Relaxed structures from a DFT study of interstitial B at the coincidence interface of B20 CoSi(001) with Ti-terminated TiN(111)

They can include metastable forms and reference structures, such as a clean host or a free molecule. Learned potentials proposed many of the starting structures, and made any amorphous part.

A periodic cell (BCo72N45Si72Ti60), relaxed in r2SCAN with the first 54 atoms held:
250
Lattice="8.7644 0 0 -4.3822 13.1466 0 -0.7296 0.1152 23.0593" pbc="T T T"
N 1.45 0.997 18.618
N 7.294 0.954 18.637
N 2.917 3.534 18.581
N 0.014 3.611 18.566
N 5.823 3.569 18.634
N -1.472 6.168 18.585
N 1.44 6.208 18.599
N 4.365 6.162 18.616
N 4.38 0.949 18.683
N -2.945 8.817 18.679
N -0.006 8.824 18.674
N 2.901 8.774 18.662
N -1.475 11.44 18.699
N -4.361 11.509 18.673
N 1.457 11.472 18.734
Ti 2.895 5.268 19.647
Ti -1.435 2.768 19.661
Ti -1.472 7.897 19.737
Ti 2.973 10.552 19.706
Ti 0.004 0.122 19.779
Ti 2.877 0.099 19.753
Ti 4.371 2.693 19.843
Ti 1.453 2.789 19.82
Ti 5.835 5.296 19.815
Ti -0.015 5.352 19.8
Ti 4.337 7.865 19.83
Ti -2.953 10.542 19.849
Ti 1.444 7.903 19.906
Ti -0.01 10.596 19.942
Ti 1.472 13.241 19.915
Co -0.924 4.048 21.729
Co 3.558 4.154 21.725
Si 2.731 1.835 21.796
Si -1.687 6.347 21.818
Si 2.69 6.474 21.803
Si 6.923 1.785 21.872
Co -0.784 8.612 21.863
Co 3.519 8.699 21.856
Co -0.718 12.825 21.891
Co 3.406 12.785 21.879
Si -1.666 10.73 22
Si 2.469 10.727 22.034
Si 1.313 4.169 22.196
Si -3.056 12.839 22.184
Si 5.69 4.057 22.405
Si -3.041 8.518 22.393
Co 0.435 1.923 22.494
Co 0.453 6.366 22.608
Co 4.849 6.366 22.59
Si 1.326 8.508 22.609
Co 4.795 1.92 22.721
Co -3.926 10.729 22.677
Si 1.307 12.811 22.71
Co 0.402 10.696 22.89
Co -1.044 5.26 0.844
Co 3.322 5.266 0.803
Co 3.299 0.845 0.852
Co 7.748 0.886 0.943
Si -0.142 3.109 0.875
Si 4.178 3.13 0.883
Si -0.17 7.503 0.943
Si 4.237 7.522 0.928
Co -1.074 9.622 0.972
Co 3.337 9.657 1.013
Si -0.205 11.892 1.047
Si 4.242 11.876 1.019
Si 1.196 0.928 1.692
Si 1.199 5.296 1.669
Si 5.573 5.305 1.665
Si 5.559 0.936 1.777
Co 2.065 3.059 1.754
Co 6.464 3.069 1.775
Co 2.077 7.447 1.805
Co -2.317 7.452 1.799
Si -3.192 9.697 1.768
Si 1.188 9.681 1.862
Co -2.324 11.841 1.863
Co 2.074 11.845 1.9
Co -0.134 3.996 3.03
Co 4.241 3.999 3.023
Si 3.357 1.761 3.113
Si 7.76 1.768 3.135
Si -1.01 6.125 3.092
Si 3.378 6.128 3.085
Co -0.153 8.361 3.104
Co 4.245 8.375 3.095
Co -0.149 12.779 3.133
Co 4.253 12.782 3.126
Si -1.021 10.522 3.186
Si 3.384 10.535 3.198
Si 1.995 3.948 3.892
Si 6.382 3.951 3.899
Si -2.381 8.334 3.948
Co 1.133 1.81 3.99
Co 5.504 1.812 3.992
Co 1.123 6.19 3.96
Co 5.505 6.188 3.955
Si 2.003 8.33 3.956
Co -3.253 10.584 4.037
Co 1.117 10.584 4.05
Si -2.391 12.725 3.982
Si 1.996 12.725 3.999
Co -1.071 5.274 5.231
Co 3.303 5.272 5.219
Co 3.303 0.901 5.287
Co 7.699 0.903 5.29
Si -0.203 3.13 5.288
Si 4.175 3.131 5.276
Si -0.202 7.519 5.32
Si 4.185 7.525 5.299
Co -1.081 9.668 5.315
Co 3.297 9.674 5.306
Si -0.207 11.904 5.377
Si 4.185 11.911 5.376
Si 1.159 5.331 6.086
Si 5.557 5.319 6.072
Si 1.156 0.95 6.164
Si 5.555 0.945 6.15
Co 2.031 3.075 6.152
Co 6.432 3.074 6.151
Co -2.346 7.483 6.167
Co 2.019 7.494 6.163
Si -3.214 9.735 6.17
Si 1.158 9.732 6.186
Co -2.348 11.864 6.247
Co 2.038 11.868 6.239
Co -0.148 4.01 7.397
Co 4.236 4.005 7.379
Si 3.343 6.168 7.408
Co 4.209 8.427 7.428
Si 3.349 1.774 7.514
Si -1.04 6.145 7.493
Co -0.177 8.405 7.475
Co -0.133 12.79 7.5
Co 4.228 12.805 7.519
Si 7.745 1.783 7.598
Si -1.035 10.557 7.61
Si 3.351 10.574 7.589
Si 1.951 3.959 8.246
Co 5.476 6.192 8.237
Si 6.394 3.978 8.26
Co 1.075 6.23 8.311
Si -2.406 8.374 8.298
Si 1.979 8.36 8.309
Co 5.531 1.822 8.353
Co 1.086 1.86 8.442
Co -3.293 10.612 8.449
Co 1.101 10.603 8.43
Si -2.42 12.732 8.391
Si 2.015 12.745 8.41
Co 3.284 5.272 9.45
Co 3.304 0.894 9.633
Co -0.97 5.168 9.64
Si 4.142 7.495 9.649
Si 4.198 3.157 9.656
Co 3.291 9.639 9.689
Co -1.067 9.631 9.76
Co 7.696 0.894 9.864
Si -0.165 7.521 9.861
Si -0.2 11.903 9.954
Si 4.183 11.826 10.097
Si -0.149 3.083 10.166
Si 5.349 5.267 10.298
Si 1.243 5.262 10.379
Co -2.495 7.393 10.353
Si 5.431 1.03 10.493
Co 2.174 3.147 10.475
Co 6.298 3.194 10.475
Co 2.086 7.373 10.46
Si -3.275 9.553 10.518
Si 1.183 9.613 10.53
Si 1.25 0.973 10.564
Co -2.341 11.812 10.619
Co 1.956 11.896 10.616
B -1.261 6.276 11.184
Ti 2.925 5.315 12.432
Ti 4.376 8.027 12.433
Ti 2.915 0.082 12.51
Ti 4.405 2.683 12.456
Ti 2.916 10.566 12.543
Ti -4.388 13.14 12.536
Ti 7.314 2.632 12.584
Ti 1.429 2.667 12.618
Ti 0.006 5.33 12.602
Ti 5.942 5.38 12.639
Ti -1.444 7.987 12.578
Ti 1.451 8.01 12.616
Ti -0.011 10.617 12.554
Ti -2.925 10.654 12.706
Ti 1.494 13.151 12.689
N 4.393 4.438 13.627
N -0.006 1.772 13.748
N 2.936 1.817 13.681
N 5.84 1.815 13.728
N -1.434 4.396 13.718
N 1.498 4.448 13.711
N 2.93 7.09 13.668
N 5.84 7.141 13.704
N -1.464 9.744 13.736
N 4.374 9.709 13.75
N -0.009 12.353 13.726
N 0.007 7.082 13.755
N 1.463 9.751 13.766
N 2.937 12.302 13.782
N -2.917 12.381 13.771
Ti 1.462 0.939 14.937
Ti 4.375 0.949 14.943
Ti -0.005 3.576 14.948
Ti 2.955 3.577 14.874
Ti 5.835 3.556 14.892
Ti -1.462 6.202 14.943
Ti 1.487 6.196 14.892
Ti 4.375 6.199 14.864
Ti -2.923 8.837 14.941
Ti 2.929 8.827 14.931
Ti 7.315 0.932 14.959
Ti -0.008 8.852 14.952
Ti 1.45 11.444 14.959
Ti -1.436 11.474 14.963
Ti 4.366 11.469 14.984
N 2.931 5.33 16.134
N 1.476 2.701 16.161
N 4.384 2.694 16.158
N 7.295 2.696 16.161
N 0.004 5.339 16.161
N 5.83 5.332 16.152
N -1.469 7.963 16.19
N 1.456 7.965 16.186
N 4.376 7.954 16.17
N -2.92 10.583 16.219
N -0.006 10.582 16.227
N 2.915 10.572 16.211
N -4.383 13.212 16.203
N -1.452 13.208 16.201
N 1.447 13.205 16.214
Ti 0.011 1.82 17.409
Ti 2.919 1.828 17.42
Ti 5.827 1.811 17.424
Ti 1.446 4.44 17.363
Ti 4.396 4.443 17.4
Ti -1.479 4.467 17.409
Ti 0.002 7.082 17.422
Ti 2.913 7.092 17.422
Ti 5.819 7.077 17.427
Ti -2.929 12.322 17.431
Ti -1.465 9.721 17.487
Ti 1.441 9.717 17.484
Ti 4.377 9.707 17.465
Ti 0.008 12.325 17.504
Ti 2.908 12.354 17.472

A periodic cell (BCo72N45Si72Ti60), relaxed in r2SCAN with the first 54 atoms held:
250
Lattice="8.7644 0 0 -4.3822 13.1466 0 -0.7296 0.1152 23.0593" pbc="T T T"
N 1.45 0.997 18.618
N 7.294 0.954 18.637
N 2.917 3.534 18.581
N 0.014 3.611 18.566
N 5.823 3.569 18.634
N -1.472 6.168 18.585
N 1.44 6.208 18.599
N 4.365 6.162 18.616
N 4.38 0.949 18.683
N -2.945 8.817 18.679
N -0.006 8.824 18.674
N 2.901 8.774 18.662
N -1.475 11.44 18.699
N -4.361 11.509 18.673
N 1.457 11.472 18.734
Ti 2.895 5.268 19.647
Ti -1.435 2.768 19.661
Ti -1.472 7.897 19.737
Ti 2.973 10.552 19.706
Ti 0.004 0.122 19.779
Ti 2.877 0.099 19.753
Ti 4.371 2.693 19.843
Ti 1.453 2.789 19.82
Ti 5.835 5.296 19.815
Ti -0.015 5.352 19.8
Ti 4.337 7.865 19.83
Ti -2.953 10.542 19.849
Ti 1.444 7.903 19.906
Ti -0.01 10.596 19.942
Ti 1.472 13.241 19.915
Co -0.924 4.048 21.729
Co 3.558 4.154 21.725
Si 2.731 1.835 21.796
Si -1.687 6.347 21.818
Si 2.69 6.474 21.803
Si 6.923 1.785 21.872
Co -0.784 8.612 21.863
Co 3.519 8.699 21.856
Co -0.718 12.825 21.891
Co 3.406 12.785 21.879
Si -1.666 10.73 22
Si 2.469 10.727 22.034
Si 1.313 4.169 22.196
Si -3.056 12.839 22.184
Si 5.69 4.057 22.405
Si -3.041 8.518 22.393
Co 0.435 1.923 22.494
Co 0.453 6.366 22.608
Co 4.849 6.366 22.59
Si 1.326 8.508 22.609
Co 4.795 1.92 22.721
Co -3.926 10.729 22.677
Si 1.307 12.811 22.71
Co 0.402 10.696 22.89
Co -1.021 5.267 0.843
Co 3.343 5.274 0.802
Co 3.32 0.853 0.853
Co 7.771 0.891 0.939
Si -0.118 3.119 0.875
Si 4.201 3.141 0.885
Si -0.147 7.512 0.945
Si 4.259 7.532 0.928
Co -1.051 9.627 0.973
Co 3.362 9.663 1.011
Si -0.182 11.902 1.047
Si 4.266 11.885 1.017
Si 1.223 0.942 1.688
Si 1.227 5.31 1.668
Si 5.601 5.318 1.663
Si 5.589 0.95 1.775
Co 2.092 3.073 1.757
Co 6.493 3.082 1.774
Co -2.289 7.462 1.8
Co 2.106 7.458 1.808
Si -3.163 9.708 1.766
Si 1.22 9.693 1.861
Co -2.295 11.851 1.865
Co 2.104 11.855 1.9
Co -0.091 4.013 3.03
Co 4.283 4.016 3.023
Si 3.402 1.782 3.108
Si 7.805 1.789 3.126
Si -0.964 6.143 3.09
Si 3.423 6.147 3.085
Co -0.104 8.374 3.106
Co 4.291 8.388 3.098
Co -0.104 12.795 3.13
Co 4.297 12.798 3.123
Si -0.973 10.538 3.182
Si 3.429 10.548 3.193
Si 2.047 3.975 3.893
Si 6.432 3.977 3.897
Si -2.326 8.351 3.948
Co 1.182 1.836 3.983
Co 5.552 1.836 3.986
Co 1.174 6.21 3.958
Co 5.554 6.207 3.953
Si 2.058 8.35 3.961
Co -3.199 10.595 4.032
Co 1.173 10.602 4.046
Si -2.34 12.747 3.977
Si 2.045 12.748 3.996
Co -1.006 5.303 5.231
Co 3.367 5.301 5.225
Co 3.371 0.929 5.279
Co 7.757 0.933 5.28
Si -0.14 3.166 5.288
Si 4.236 3.162 5.28
Si -0.129 7.543 5.323
Si 4.258 7.55 5.311
Co -1.005 9.687 5.309
Co 3.374 9.689 5.309
Si 4.248 11.929 5.349
Si -0.138 11.93 5.37
Si 1.239 0.991 6.144
Si 5.615 0.982 6.145
Co 6.489 3.115 6.143
Si 1.23 5.366 6.089
Si 5.626 5.352 6.076
Co 2.1 3.113 6.151
Co -2.271 7.505 6.165
Co 2.103 7.525 6.175
Si -3.129 9.75 6.168
Si 1.237 9.761 6.184
Co -2.271 11.89 6.225
Co 2.112 11.894 6.241
Co 4.313 4.041 7.39
Co -0.079 4.058 7.403
Si 3.43 6.202 7.423
Si 3.414 1.806 7.525
Si -0.945 6.192 7.502
Co -0.06 8.431 7.471
Co 4.313 8.444 7.464
Co -0.068 12.819 7.494
Co -4.47 12.854 7.454
Si 7.817 1.851 7.552
Si -0.934 10.578 7.598
Si 3.431 10.577 7.579
Si 2.026 3.999 8.249
Si 6.479 4.019 8.264
Co 5.58 6.238 8.26
Co 1.172 6.277 8.31
Si -2.268 8.36 8.323
Si 2.083 8.403 8.343
Co 1.164 1.904 8.417
Co 5.592 1.872 8.351
Co -3.165 10.576 8.402
Si -2.307 12.759 8.351
Si 2.051 12.802 8.39
Co 1.201 10.64 8.451
Co 3.353 5.309 9.465
Si 4.266 12.188 9.585
Co 3.378 0.899 9.669
Si 4.252 3.188 9.679
Co -0.965 5.285 9.657
Si 4.3 7.52 9.699
Co -0.923 9.633 9.744
Co 7.739 1.063 9.789
Co 3.497 9.711 9.77
Si -0.063 7.486 9.952
Si -0.105 11.928 10.04
Si -0.106 3.207 10.213
Si 5.419 5.302 10.304
Si 1.293 5.314 10.36
Si 5.541 1.092 10.507
Co 2.214 3.185 10.476
Co 6.351 3.266 10.478
Co -2.278 7.298 10.479
Co 2.213 7.416 10.462
Si -3.024 9.47 10.548
Si 1.303 9.639 10.535
Si 1.293 1.05 10.556
Co -2.402 11.844 10.571
Co 2.167 11.928 10.604
B 4.416 10.996 11.131
Ti 2.903 5.315 12.427
Ti 4.353 7.985 12.45
Ti -4.411 13.045 12.445
Ti 4.382 2.656 12.451
Ti -0.049 5.328 12.499
Ti -1.516 8.043 12.55
Ti -1.498 13.203 12.527
Ti 7.295 2.612 12.565
Ti 1.404 2.664 12.624
Ti 1.437 8.015 12.617
Ti 2.866 10.537 12.646
Ti -0.022 10.608 12.55
Ti 5.891 5.34 12.652
Ti 1.463 13.134 12.701
Ti -2.958 10.608 12.79
N 4.374 4.43 13.622
N -0.026 1.756 13.727
N 2.906 1.806 13.674
N 5.825 1.796 13.729
N -1.453 4.386 13.687
N 1.439 4.465 13.662
N -0.032 7.076 13.68
N 2.904 7.08 13.675
N 5.818 7.121 13.703
N -0.037 12.333 13.738
N -1.465 9.72 13.782
N 1.413 9.719 13.819
N 4.346 9.683 13.798
N 2.917 12.291 13.798
N -2.944 12.37 13.771
Ti 1.441 0.928 14.924
Ti 4.352 0.942 14.937
Ti 5.82 3.54 14.887
Ti -0.031 3.594 14.929
Ti 2.927 3.575 14.859
Ti -1.476 6.189 14.904
Ti 1.454 6.179 14.863
Ti 4.35 6.185 14.871
Ti 7.302 0.926 14.953
Ti -2.943 8.805 14.974
Ti -0.034 8.821 14.952
Ti 2.904 8.808 14.965
Ti 1.417 11.439 14.985
Ti -1.455 11.466 14.978
Ti 4.35 11.475 15.019
N 4.367 2.692 16.15
N -0.011 5.335 16.147
N 2.911 5.323 16.127
N 5.822 5.323 16.144
N 1.459 2.701 16.151
N 7.284 2.691 16.156
N -1.482 7.943 16.192
N 1.437 7.948 16.192
N 4.362 7.94 16.182
N -2.931 10.575 16.233
N -0.021 10.573 16.237
N 2.897 10.566 16.227
N -4.394 13.216 16.207
N -1.465 13.206 16.203
N 1.436 13.204 16.215
Ti 0.006 1.818 17.4
Ti 2.912 1.826 17.416
Ti 5.822 1.81 17.421
Ti 1.441 4.439 17.356
Ti 4.388 4.437 17.4
Ti -1.483 4.462 17.402
Ti -0.006 7.072 17.417
Ti 2.904 7.083 17.419
Ti 5.814 7.069 17.427
Ti -2.936 12.325 17.435
Ti -1.469 9.722 17.491
Ti 1.434 9.715 17.492
Ti 4.371 9.705 17.476
Ti 0.002 12.327 17.51
Ti 2.903 12.351 17.474

A periodic cell (BCo72N45Si72Ti60), relaxed in r2SCAN with the first 54 atoms held:
250
Lattice="8.7644 0 0 -4.3822 13.1466 0 -0.7296 0.1152 23.0593" pbc="T T T"
N 1.45 0.997 18.618
N 7.294 0.954 18.637
N 2.917 3.534 18.581
N 0.014 3.611 18.566
N 5.823 3.569 18.634
N -1.472 6.168 18.585
N 1.44 6.208 18.599
N 4.365 6.162 18.616
N 4.38 0.949 18.683
N -2.945 8.817 18.679
N -0.006 8.824 18.674
N 2.901 8.774 18.662
N -1.475 11.44 18.699
N -4.361 11.509 18.673
N 1.457 11.472 18.734
Ti 2.895 5.268 19.647
Ti -1.435 2.768 19.661
Ti -1.472 7.897 19.737
Ti 2.973 10.552 19.706
Ti 0.004 0.122 19.779
Ti 2.877 0.099 19.753
Ti 4.371 2.693 19.843
Ti 1.453 2.789 19.82
Ti 5.835 5.296 19.815
Ti -0.015 5.352 19.8
Ti 4.337 7.865 19.83
Ti -2.953 10.542 19.849
Ti 1.444 7.903 19.906
Ti -0.01 10.596 19.942
Ti 1.472 13.241 19.915
Co -0.924 4.048 21.729
Co 3.558 4.154 21.725
Si 2.731 1.835 21.796
Si -1.687 6.347 21.818
Si 2.69 6.474 21.803
Si 6.923 1.785 21.872
Co -0.784 8.612 21.863
Co 3.519 8.699 21.856
Co -0.718 12.825 21.891
Co 3.406 12.785 21.879
Si -1.666 10.73 22
Si 2.469 10.727 22.034
Si 1.313 4.169 22.196
Si -3.056 12.839 22.184
Si 5.69 4.057 22.405
Si -3.041 8.518 22.393
Co 0.435 1.923 22.494
Co 0.453 6.366 22.608
Co 4.849 6.366 22.59
Si 1.326 8.508 22.609
Co 4.795 1.92 22.721
Co -3.926 10.729 22.677
Si 1.307 12.811 22.71
Co 0.402 10.696 22.89
Co 3.315 0.828 0.847
Co -1.027 5.245 0.841
Co 3.337 5.252 0.8
Co 7.767 0.869 0.937
Si -0.126 3.096 0.873
Si 4.192 3.119 0.884
Si -0.154 7.485 0.946
Si 4.252 7.505 0.93
Co -1.056 9.6 0.969
Co 3.357 9.637 1.009
Si -0.192 11.875 1.046
Si 4.257 11.857 1.014
Si 1.215 0.898 1.684
Si 1.218 5.272 1.666
Si 5.592 5.28 1.663
Si 5.578 0.909 1.769
Co 2.085 3.033 1.751
Co 6.487 3.044 1.772
Co -2.294 7.419 1.802
Co 2.099 7.416 1.806
Si -3.172 9.662 1.763
Si 1.209 9.646 1.855
Co -2.301 11.802 1.861
Co 2.098 11.808 1.895
Co -0.102 3.96 3.03
Co 4.273 3.964 3.023
Si 3.388 1.722 3.099
Si 7.792 1.731 3.121
Si -0.976 6.087 3.096
Si 3.41 6.092 3.09
Co -0.114 8.316 3.113
Co 4.282 8.329 3.102
Co -0.115 12.732 3.128
Co 4.286 12.735 3.119
Si -0.988 10.472 3.184
Si 3.414 10.482 3.196
Si 2.032 3.906 3.889
Si 6.418 3.908 3.897
Co 1.169 1.76 3.974
Co 5.537 1.762 3.979
Co 1.163 6.139 3.965
Co 5.545 6.136 3.962
Si -2.342 8.273 3.958
Si 2.042 8.272 3.965
Co -3.211 10.508 4.034
Co 1.159 10.514 4.048
Si -2.357 12.661 3.971
Si 2.029 12.664 3.988
Co -1.021 5.218 5.238
Co 3.352 5.216 5.228
Co 3.352 0.834 5.257
Co 7.74 0.841 5.254
Si -0.157 3.08 5.277
Si 4.219 3.076 5.265
Si -0.15 7.45 5.335
Si 4.241 7.454 5.322
Co -1.027 9.589 5.314
Co 3.36 9.587 5.309
Si 4.226 11.825 5.336
Si -0.164 11.826 5.357
Si 1.214 0.874 6.119
Si 5.596 0.861 6.117
Co 2.078 3.017 6.131
Co 6.473 3.007 6.132
Si 1.209 5.268 6.096
Si 5.614 5.252 6.084
Co -2.289 7.397 6.191
Co 2.086 7.415 6.184
Si -3.159 9.633 6.181
Si 1.22 9.64 6.186
Co -2.293 11.752 6.224
Co 2.094 11.763 6.212
Co -0.101 3.934 7.405
Co 4.299 3.935 7.376
Si 3.416 6.09 7.445
Co -4.45 12.689 7.416
Si 3.392 1.687 7.459
Si 7.809 1.693 7.495
Si -0.97 6.068 7.532
Co -0.085 8.313 7.49
Co 4.307 8.314 7.486
Co -0.091 12.682 7.466
Si -0.965 10.451 7.607
Si 3.43 10.462 7.6
Si 2.016 3.882 8.229
Co 5.558 1.701 8.298
Si 6.463 3.846 8.274
Co 1.154 6.138 8.331
Co 5.564 6.088 8.301
Si 2.067 12.658 8.329
Co 1.147 1.78 8.369
Si -2.304 8.225 8.367
Si 2.058 8.258 8.355
Co 1.202 10.514 8.444
Si -2.403 12.601 8.356
Co -3.221 10.474 8.479
Co 3.288 0.778 9.541
Co 3.361 5.154 9.481
Co 7.935 0.696 9.589
Si 4.252 3.047 9.596
Co -0.996 5.111 9.683
Si 4.273 7.34 9.78
Co -0.961 9.5 9.752
Co 3.404 9.5 9.757
Si -0.122 11.795 9.878
Si -0.096 7.348 9.979
Si -0.101 3.02 10.145
Si 4.298 11.642 10.179
Si 5.452 5.08 10.333
Co 2.224 3.021 10.447
Si 1.274 5.129 10.369
Si 1.309 0.884 10.522
Si 5.235 0.904 10.47
Co 6.388 2.911 10.464
Co -2.298 7.155 10.517
Co 2.151 7.262 10.507
Si 1.269 9.567 10.538
Si -3.103 9.395 10.559
Co -2.234 11.713 10.612
Co 2.064 12.025 10.608
B 7.107 1.017 11.208
Ti 2.903 5.344 12.433
Ti 2.915 0.106 12.51
Ti 4.369 2.741 12.454
Ti -0.035 5.421 12.512
Ti 4.359 8.039 12.455
Ti -1.506 8.08 12.534
Ti -0.002 10.661 12.526
Ti -4.443 13.165 12.487
Ti 1.41 2.7 12.604
Ti 1.453 8.048 12.62
Ti 2.892 10.594 12.575
Ti 7.322 2.694 12.68
Ti 5.892 5.404 12.668
Ti -2.951 10.679 12.697
Ti 5.853 0.083 12.773
N 4.381 4.481 13.648
N 2.915 1.847 13.676
N -1.445 4.481 13.718
N 1.446 4.505 13.666
N -0.024 7.139 13.688
N 2.915 7.119 13.687
N 5.824 7.175 13.707
N -1.481 9.783 13.736
N -0.047 12.367 13.748
N -0.013 1.795 13.769
N 5.82 1.861 13.774
N 4.354 9.738 13.75
N 1.443 9.777 13.784
N 2.921 12.332 13.806
N -2.931 12.407 13.771
Ti 1.451 0.964 14.932
Ti -0.01 3.636 14.945
Ti 2.929 3.613 14.861
Ti 5.823 3.593 14.916
Ti -1.466 6.236 14.914
Ti 1.458 6.226 14.872
Ti 4.354 6.228 14.879
Ti -2.944 8.858 14.943
Ti -0.028 8.871 14.937
Ti 2.915 8.851 14.943
Ti 4.348 0.978 14.973
Ti 7.314 0.961 15.005
Ti -1.446 11.49 14.962
Ti 1.429 11.466 14.979
Ti 4.354 11.496 14.991
N 2.913 5.349 16.13
N 1.465 2.721 16.156
N 4.368 2.719 16.158
N 7.291 2.726 16.175
N -0.008 5.368 16.155
N 5.825 5.359 16.154
N -1.478 7.98 16.185
N 1.442 7.979 16.185
N 4.367 7.971 16.177
N -2.931 10.596 16.221
N -0.017 10.595 16.229
N 2.906 10.588 16.215
N -4.383 13.226 16.212
N -1.466 13.222 16.205
N 1.436 13.221 16.227
Ti 0.008 1.832 17.409
Ti 2.914 1.838 17.422
Ti 5.821 1.822 17.43
Ti 4.391 4.448 17.403
Ti -1.482 4.474 17.407
Ti 1.442 4.453 17.358
Ti -0.003 7.088 17.418
Ti 2.906 7.095 17.419
Ti 5.816 7.086 17.427
Ti -2.935 12.331 17.428
Ti -1.469 9.726 17.484
Ti 1.435 9.72 17.485
Ti 4.372 9.712 17.471
Ti 0.004 12.332 17.511
Ti 2.905 12.359 17.477
